Relaxed point defects in CsMgLi3Te3 (Cmme)

Each is one defect in a periodic cell, named by the atoms that it adds and removes. Nearby atoms may have rearranged, and its site needn't be the most stable one. Unless it was free, the lattice is the bulk crystal's, which may come from another functional.

Sb in place of one Te atom (Cs8Li24Mg8SbTe23, charge +1), loosely relaxed in r2SCAN+rVV10:
64
Lattice="9.2621 9.267 0 9.2621 -9.267 0 9.2621 0 -11.0036" pbc="T T T"
Te 18.554 -0.031 -10.994
Te 18.523 -4.655 -10.942
Te 23.182 -0.017 -10.945
Sb 9.574 -0.296 -10.662
Li 11.944 0.591 -9.57
Mg 13.81 -2.217 -9.536
Li 20.733 4.666 -9.524
Li 17.959 6.623 -9.482
Li 16.152 -4.655 -9.279
Li 20.813 -4.572 -9.281
Mg 23.07 -2.333 -9.251
Li 16.219 0.001 -9.282
Li 20.843 0.068 -9.254
Mg 18.523 2.297 -9.275
Li 16.102 4.532 -9.253
Mg 18.573 -7.001 -9.161
Li 18.416 -2.312 -9.221
Li 25.508 -0.06 -9.157
Li 23.178 2.347 -9.242
Li 13.999 2.443 -9.221
Te 11.124 -1.817 -8.597
Te 16.238 -6.952 -7.776
Te 15.932 -2.319 -7.828
Te 20.773 -2.258 -7.793
Te 20.827 2.489 -7.825
Te 16.265 2.274 -7.746
Te 11.649 2.451 -7.739
Te 16.052 6.846 -7.713
Cs 13.951 -4.689 -5.454
Cs 18.537 -4.608 -5.503
Cs 9.252 -0.003 -5.522
Cs 13.929 0.048 -5.465
Cs 18.543 -0.009 -5.479
Cs 23.124 -0.008 -5.507
Cs 18.475 4.575 -5.451
Cs 13.898 4.616 -5.422
Te 6.954 2.315 -3.275
Te 11.594 -6.983 -3.181
Te 7.037 -2.351 -3.207
Te 11.587 -2.347 -3.245
Te 16.285 -2.313 -3.186
Te 11.636 2.25 -3.202
Te 11.607 6.911 -3.234
Te 16.297 2.207 -3.018
Li 4.689 -2.336 -1.838
Li 13.917 -2.334 -1.754
Li 7.049 0.011 -1.8
Li 9.268 2.236 -1.797
Mg 4.672 2.359 -1.808
Li 6.941 4.618 -1.772
Li 11.586 4.584 -1.786
Li 9.38 -6.868 -1.665
Li 6.977 -4.644 -1.673
Li 11.583 -4.648 -1.709
Mg 9.31 -2.351 -1.713
Li 2.401 -0.065 -1.721
Li 11.609 -0.048 -1.702
Mg 13.902 2.271 -1.693
Mg 9.344 6.913 -1.722
Li 16.13 -0.125 -1.643
Te 4.807 0.085 -0.125
Te 9.18 4.499 -0.103
Te 13.887 -4.63 -0.022
Te 13.868 4.64 -0.041

Sb in place of one Te atom (Cs8Li24Mg8SbTe23, charge +3), relaxed in r2SCAN+rVV10:
64
Lattice="9.2621 9.267 0 9.2621 -9.267 0 9.2621 0 -11.0036" pbc="T T T"
Te 22.838 -4.801 -10.879
Te 18.554 -0.117 -10.932
Te 23.139 -0.09 -10.901
Te 13.87 -0.014 -10.888
Te 9.287 0.058 -10.935
Te 18.516 4.582 -10.896
Te 23.11 4.584 -10.939
Mg 18.644 -6.68 -9.48
Li 11.543 -0.351 -9.509
Li 20.87 0.105 -9.387
Li 14.434 2.21 -9.405
Li 16.181 -4.653 -9.302
Li 18.277 -2.464 -9.31
Mg 13.893 -2.399 -9.171
Mg 23.302 -2.376 -9.222
Li 25.589 0.006 -9.178
Mg 18.592 2.249 -9.199
Li 20.847 4.577 -9.188
Li 18.516 6.926 -9.175
Li 16.274 -0.104 -9.134
Li 23.281 2.313 -9.143
Li 16.368 4.589 -9.056
Sb 12.016 3.651 -8.575
Te 20.78 -2.884 -8.013
Te 16.508 -6.919 -7.789
Te 16.168 -2.402 -7.692
Te 11.582 -2.305 -7.704
Te 16.351 2.237 -7.664
Te 20.89 2.189 -7.732
Te 16.207 6.925 -7.692
Cs 4.643 0 -5.48
Cs 9.281 -4.687 -5.435
Cs 13.905 -4.698 -5.439
Cs 13.943 -0.087 -5.412
Cs 18.466 -0.095 -5.395
Cs 9.207 -0.049 -5.414
Cs 9.136 4.633 -5.297
Cs 14.008 4.606 -5.33
Te 11.538 -7.068 -3.26
Te 6.789 -2.252 -3.257
Te 16.121 2.237 -3.156
Te 11.561 2.278 -3.208
Te 11.524 6.895 -3.163
Te 6.895 2.274 -3.092
Te 11.547 -2.354 -3.036
Te 16.194 -2.409 -3.009
Li 11.383 -4.815 -1.882
Mg 9.064 -2.269 -1.891
Li 9.197 -6.996 -1.808
Li 6.814 -4.619 -1.803
Li 13.892 -2.185 -1.755
Mg 4.534 2.171 -1.782
Li 4.552 -2.363 -1.674
Li 2.259 -0.054 -1.73
Li 11.535 0.031 -1.707
Li 9.262 2.265 -1.682
Mg 13.842 2.294 -1.692
Li 11.546 4.586 -1.671
Li 6.879 -0.032 -1.635
Li 16.213 -0.022 -1.624
Li 7.057 4.526 -1.631
Mg 9.285 6.922 -1.619
Te 9.095 -4.532 -0.233
Li 11.363 -2.683 -0.015

Sb in place of one Te atom (Cs8Li24Mg8SbTe23, charge +2, atomic moments summing to 0.4 μB), relaxed in r2SCAN+rVV10:
64
Lattice="9.2621 9.267 0 9.2621 -9.267 0 9.2621 0 -11.0036" pbc="T T T"
Li 20.759 -2.88 -10.966
Te 23.115 4.596 -10.953
Te 18.542 -0.103 -10.928
Te 23.135 -0.12 -10.907
Te 13.876 0.033 -10.893
Te 9.273 0.06 -10.92
Te 18.54 4.599 -10.946
Li 11.546 -0.282 -9.501
Li 20.856 0.1 -9.396
Mg 18.522 -6.717 -9.335
Li 16.146 -4.657 -9.286
Li 18.309 -2.464 -9.308
Mg 23.308 -2.486 -9.252
Li 14.145 2.414 -9.317
Mg 13.892 -2.359 -9.206
Li 16.214 -0.045 -9.168
Li 25.523 -0.02 -9.183
Mg 18.543 2.279 -9.223
Li 23.205 2.29 -9.184
Li 16.297 4.592 -9.218
Li 20.836 4.597 -9.215
Li 18.514 6.922 -9.202
Sb 11.724 3.436 -8.142
Te 20.795 -2.988 -8.034
Te 16.313 -6.948 -7.764
Te 20.846 2.211 -7.755
Te 16.165 -2.381 -7.724
Te 11.585 -2.282 -7.728
Te 16.279 2.285 -7.723
Te 16.219 6.901 -7.708
Cs 4.65 -0.01 -5.479
Cs 9.277 -4.69 -5.437
Cs 13.905 -4.68 -5.445
Cs 13.955 -0.072 -5.404
Cs 18.479 -0.052 -5.432
Cs 9.204 -0.043 -5.423
Cs 9.134 4.615 -5.314
Cs 14.036 4.62 -5.315
Te 11.586 -7.068 -3.246
Te 6.834 -2.265 -3.22
Te 11.585 2.261 -3.195
Te 11.552 6.914 -3.168
Te 16.266 -2.323 -3.125
Te 6.943 2.26 -3.148
Te 16.145 2.252 -3.139
Te 11.557 -2.374 -3.022
Li 9.239 -6.999 -1.783
Li 11.494 -4.842 -1.834
Li 6.852 -4.627 -1.766
Mg 9.107 -2.297 -1.826
Mg 4.61 2.262 -1.763
Li 4.572 -2.33 -1.669
Li 13.983 -2.348 -1.743
Li 2.303 -0.035 -1.703
Li 11.558 -0.003 -1.686
Li 9.269 2.282 -1.699
Mg 13.86 2.27 -1.673
Li 6.975 4.59 -1.687
Li 11.564 4.593 -1.694
Mg 9.291 6.941 -1.65
Li 6.898 -0.013 -1.642
Li 16.215 -0.027 -1.634
Te 9.147 -4.591 -0.181
Te 13.889 -4.666 -0.076

Sb in place of one Te atom (Cs16Li48Mg16SbTe47, charge -1), relaxed in r2SCAN+rVV10:
128
Lattice="9.2621 -9.267 -11.0036 9.2621 9.267 -11.0036 9.2621 -9.267 11.0036" pbc="T T T"
Te 16.182 -2.333 -18.784
Cs 13.909 0.006 -16.523
Te 16.222 -2.317 -14.185
Te 20.826 -2.317 -14.185
Te 16.191 2.319 -14.182
Mg 13.877 -6.968 -12.738
Li 18.524 -6.953 -12.737
Mg 23.17 -6.968 -12.738
Li 11.555 -4.645 -12.719
Li 16.198 -4.638 -12.707
Li 20.849 -4.638 -12.707
Li 13.884 -2.325 -12.734
Mg 18.524 -2.319 -12.729
Li 11.571 0 -12.715
Li 16.203 0.001 -12.71
Mg 13.885 2.328 -12.726
Li 11.549 4.651 -12.726
Te 23.136 -9.267 -11.002
Te 9.262 -4.616 -11.001
Te 13.884 -4.64 -11.003
Te 18.524 -4.635 -11.002
Te 9.262 0.001 -11.003
Te 13.888 0.002 -11.003
Te 9.262 4.617 -11.005
Li 11.505 -9.274 -9.33
Li 16.203 -9.265 -9.303
Li 20.846 -9.265 -9.302
Li 25.545 -9.274 -9.329
Mg 9.263 -7.062 -9.324
Li 13.868 -6.968 -9.255
Mg 18.525 -6.953 -9.271
Li 23.181 -6.968 -9.254
Li 11.55 -4.65 -9.281
Li 16.199 -4.639 -9.298
Li 20.85 -4.639 -9.298
Li 9.263 -2.326 -9.283
Mg 13.886 -2.326 -9.281
Li 18.525 -2.319 -9.271
Li 11.571 0.002 -9.291
Li 16.204 0.001 -9.297
Mg 9.263 2.333 -9.291
Li 13.885 2.327 -9.272
Li 11.556 4.646 -9.288
Li 9.263 7.036 -9.308
Te 11.606 -11.6 -7.781
Te 16.196 -11.583 -7.817
Te 20.854 -11.583 -7.817
Te 16.225 -6.95 -7.814
Te 6.963 -6.937 -7.784
Te 11.563 -6.936 -7.785
Te 20.824 -6.95 -7.813
Te 6.934 -2.31 -7.811
Te 11.592 -2.31 -7.812
Te 16.192 -2.317 -7.824
Te 6.966 2.311 -7.811
Te 11.561 2.312 -7.811
Cs 9.263 -9.263 -5.552
Cs 18.524 -13.908 -5.483
Cs 13.878 -9.261 -5.52
Cs 18.524 -9.268 -5.499
Cs 9.263 -4.651 -5.528
Cs 4.631 -4.633 -5.501
Cs 13.894 -4.632 -5.501
Cs 18.524 -4.614 -5.474
Cs 4.616 -0.005 -5.482
Cs 9.263 0.002 -5.503
Cs 13.908 -0.005 -5.483
Cs 4.631 4.633 -5.5
Cs 9.263 4.641 -5.518
Cs 18.524 -0.003 -5.448
Te 16.227 -11.578 -3.191
Te 20.821 -11.577 -3.191
Te 16.194 -6.955 -3.192
Te 20.853 -6.956 -3.191
Te 11.594 -6.948 -3.179
Te 6.963 -2.316 -3.189
Te 11.561 -2.316 -3.189
Te 16.223 -2.33 -3.216
Te 20.823 -2.329 -3.216
Te 6.933 2.316 -3.184
Te 11.59 2.316 -3.184
Te 16.182 2.333 -3.221
Li 18.524 -16.304 -1.693
Li 16.231 -13.912 -1.715
Li 13.902 -11.592 -1.73
Mg 18.524 -11.599 -1.711
Li 11.584 -9.266 -1.706
Li 16.215 -9.267 -1.712
Li 9.262 -6.945 -1.731
Mg 13.901 -6.939 -1.722
Li 18.524 -6.939 -1.721
Li 6.937 -4.627 -1.704
Li 11.588 -4.626 -1.704
Li 16.237 -4.616 -1.722
Li 4.605 -2.298 -1.748
Mg 9.262 -2.312 -1.731
Li 13.918 -2.298 -1.747
Mg 18.523 -2.204 -1.677
Li 2.242 0.008 -1.671
Li 6.94 -0.001 -1.699
Li 11.584 -0.001 -1.699
Li 16.282 0.008 -1.67
Te 13.903 -13.907 0.001
Te 9.263 -9.265 0
Te 13.9 -9.265 0.001
Te 4.622 -4.626 0
Te 9.264 -4.628 0.001
Te 13.903 -4.626 0.001
Sb 0 0 0.002
Te 4.65 0 0.001
Te 9.262 0 0.002
Li 16.238 -13.917 1.724
Mg 13.902 -11.593 1.723
Li 11.584 -9.267 1.707
Li 16.216 -9.266 1.712
Mg 9.263 -6.946 1.727
Li 13.903 -6.94 1.732
Li 6.938 -4.628 1.705
Li 11.589 -4.628 1.706
Li 16.232 -4.621 1.716
Mg 4.616 -2.299 1.736
Li 9.263 -2.312 1.736
Mg 13.909 -2.299 1.737
Te 11.596 -11.584 3.18
Te 6.961 -6.949 3.183
Te 11.564 -6.949 3.183
Cs 4.631 -4.633 5.503
Te 11.605 -6.934 7.783

Sb in place of one Te atom (Cs16Li48Mg16SbTe47, atomic moments summing to 0.5 μB), relaxed in r2SCAN+rVV10:
128
Lattice="9.2621 -9.267 -11.0036 9.2621 9.267 -11.0036 9.2621 -9.267 11.0036" pbc="T T T"
Te 16.166 -2.329 -18.798
Cs 13.898 -4.628 -16.509
Cs 13.895 0.01 -16.51
Te 16.232 -2.314 -14.194
Te 20.833 -2.322 -14.204
Te 16.192 2.318 -14.188
Mg 23.164 -6.966 -12.682
Mg 13.913 -6.938 -12.739
Li 18.539 -6.947 -12.74
Li 11.601 -4.614 -12.717
Li 16.219 -4.628 -12.715
Li 20.85 -4.635 -12.708
Li 13.899 -2.306 -12.742
Mg 18.527 -2.316 -12.731
Li 11.58 0.004 -12.711
Li 16.211 0.004 -12.714
Mg 13.89 2.322 -12.738
Li 11.568 4.636 -12.729
Te 9.282 -4.604 -10.986
Te 13.904 -4.623 -11.005
Te 18.533 -4.629 -11.003
Te 9.263 0.004 -11.002
Te 13.896 0.011 -11.002
Li 16.209 -9.259 -9.297
Li 20.825 -9.273 -9.277
Li 25.491 -9.259 -9.294
Li 11.647 -9.161 -9.34
Mg 9.244 -6.981 -9.281
Li 13.9 -6.928 -9.265
Mg 18.526 -6.948 -9.275
Li 11.58 -4.621 -9.287
Li 16.215 -4.627 -9.291
Li 20.843 -4.635 -9.286
Li 9.267 -2.304 -9.258
Mg 13.895 -2.309 -9.275
Li 18.526 -2.314 -9.265
Li 11.58 0.012 -9.29
Li 16.207 0.006 -9.29
Mg 9.255 2.324 -9.282
Li 13.889 2.328 -9.272
Li 11.556 4.643 -9.319
Li 9.15 6.905 -9.322
Li 23.158 -6.955 -9.244
Te 11.528 -11.515 -7.912
Te 16.162 -11.581 -7.813
Te 20.835 -11.593 -7.802
Te 20.816 -6.951 -7.81
Te 6.955 -6.939 -7.785
Te 11.565 -6.923 -7.802
Te 16.224 -6.948 -7.813
Te 6.933 -2.306 -7.81
Te 11.603 -2.298 -7.805
Te 16.195 -2.309 -7.813
Te 6.961 2.313 -7.808
Te 11.566 2.338 -7.805
Cs 13.893 -13.899 -5.5
Cs 18.533 -13.899 -5.496
Cs 9.253 -9.253 -5.519
Cs 13.888 -9.255 -5.506
Cs 18.525 -9.262 -5.5
Cs 4.632 -4.634 -5.502
Cs 9.257 -4.639 -5.513
Cs 13.89 -4.638 -5.504
Cs 18.53 -4.633 -5.494
Cs 4.633 -0.009 -5.499
Cs 9.26 -0.003 -5.503
Cs 13.898 -0.011 -5.496
Cs 18.532 -0.013 -5.484
Cs 9.254 4.637 -5.506
Te 16.22 -11.608 -3.196
Te 20.825 -11.575 -3.195
Te 11.591 -6.957 -3.188
Te 16.184 -6.97 -3.193
Te 20.854 -6.957 -3.192
Te 6.967 -2.315 -3.194
Te 11.56 -2.32 -3.191
Te 16.215 -2.349 -3.21
Te 20.831 -2.33 -3.226
Te 6.955 2.327 -3.199
Te 11.63 2.316 -3.189
Te 16.267 2.243 -3.088
Li 4.625 -2.311 -1.759
Li 18.651 -16.152 -1.686
Li 16.231 -13.909 -1.677
Li 13.897 -11.593 -1.729
Mg 18.533 -11.583 -1.721
Li 11.579 -9.271 -1.71
Li 16.208 -9.279 -1.709
Li 9.26 -6.952 -1.737
Mg 13.891 -6.957 -1.727
Li 18.521 -6.957 -1.743
Li 6.942 -4.63 -1.715
Li 11.57 -4.64 -1.711
Li 16.208 -4.647 -1.713
Mg 9.258 -2.318 -1.728
Li 13.882 -2.345 -1.74
Mg 18.538 -2.285 -1.735
Li 16.124 -0.119 -1.672
Li 2.292 -0.001 -1.731
Li 6.958 0.006 -1.726
Li 11.573 -0.008 -1.708
Te 13.899 -13.905 0.01
Te 9.262 -9.266 0.003
Te 13.891 -9.275 0.001
Te 18.509 -4.652 -0.016
Te 4.625 -4.626 -0.006
Te 9.252 -4.636 0.002
Te 13.883 -4.642 0.004
Te 4.654 0.016 -0.023
Te 9.26 0.001 0
Te 13.862 -0.02 0.02
Li 16.22 -13.9 1.728
Mg 13.896 -11.586 1.737
Li 11.577 -9.269 1.712
Li 16.208 -9.267 1.71
Li 13.888 -6.957 1.74
Mg 9.259 -6.949 1.73
Li 6.936 -4.63 1.707
Li 11.569 -4.637 1.713
Li 16.192 -4.646 1.713
Mg 4.623 -2.299 1.686
Li 9.249 -2.318 1.738
Mg 13.876 -2.328 1.738
Te 11.593 -11.583 3.186
Te 11.554 -6.952 3.191
Te 6.953 -6.944 3.204
Te 11.625 -6.929 7.785
Sb 9.256 -9.261 10.986
